Relaxed structures: Fm-3m Yb(111) on P-6m2 GaSe(0001)

1 cell of Yb(111) on 1 of GaSe(0001), with [1-10] along [11-20]; the film is strained by −0.6% and −0.6% in the plane and +0.2% along its normal. The learned potential PET-MAD placed the film on the substrate, for up to three pairs of terminations. DFT then relaxed up to 6 Å on each side of the interface, with the rest of the substrate held and the rest of the film rigid, and the same atoms of each slab alone.

The interface (Ga8Se8Yb4), relaxed in r2SCAN+rVV10:
20
Lattice="3.7598 0 0 -1.8799 3.2561 0 0 0 56" pbc="T T F"
Se -0.001 0.003 7.58
Ga -0.002 2.173 8.742
Ga 0.001 2.171 11.183
Se 0 0 12.344
Se 1.88 1.085 15.611
Ga 0 0 16.769
Ga 0 0 19.201
Se 1.88 1.085 20.359
Se 0 0 23.626
Ga 0 2.171 24.783
Ga 0 2.171 27.214
Se 0 0 28.372
Se 1.88 1.085 31.639
Ga 3.752 0.003 32.802
Ga -1.69 3.2 35.257
Se 2.054 1.039 36.646
Yb -1.742 3.222 38.767
Yb 0.089 2.168 41.786
Yb 1.95 1.095 44.768
Yb 0.067 0.018 47.933

The strained slab of Fm-3m Yb(111) alone (Yb4), relaxed in r2SCAN+rVV10:
4
Lattice="3.7598 0 0 -1.8799 3.2561 0 0 0 23.04" pbc="T T F"
Yb 0.056 0.019 7.232
Yb 0.061 2.188 10.15
Yb 1.946 1.1 13.129
Yb 0.063 0.023 16.294

The interface (Ga8Se8Yb4), relaxed in r2SCAN+rVV10:
20
Lattice="3.7598 0 0 -1.8799 3.2561 0 0 0 56" pbc="T T F"
Se 1.879 1.089 7.583
Ga 3.757 0.003 8.745
Ga 0.001 0 11.186
Se 1.88 1.085 12.347
Se 0 0 15.614
Ga 0 2.171 16.771
Ga 0 2.171 19.202
Se 0 0 20.36
Se 1.88 1.085 23.627
Ga 0 0 24.785
Ga 0 0 27.217
Se 1.88 1.085 28.375
Se 0 0 31.642
Ga -0.009 2.173 32.806
Ga 0.229 2.11 35.258
Se -1.668 3.206 36.65
Yb 0.171 2.132 38.769
Yb 2.005 1.076 41.787
Yb 0.105 0.002 44.769
Yb 0.102 2.181 47.934
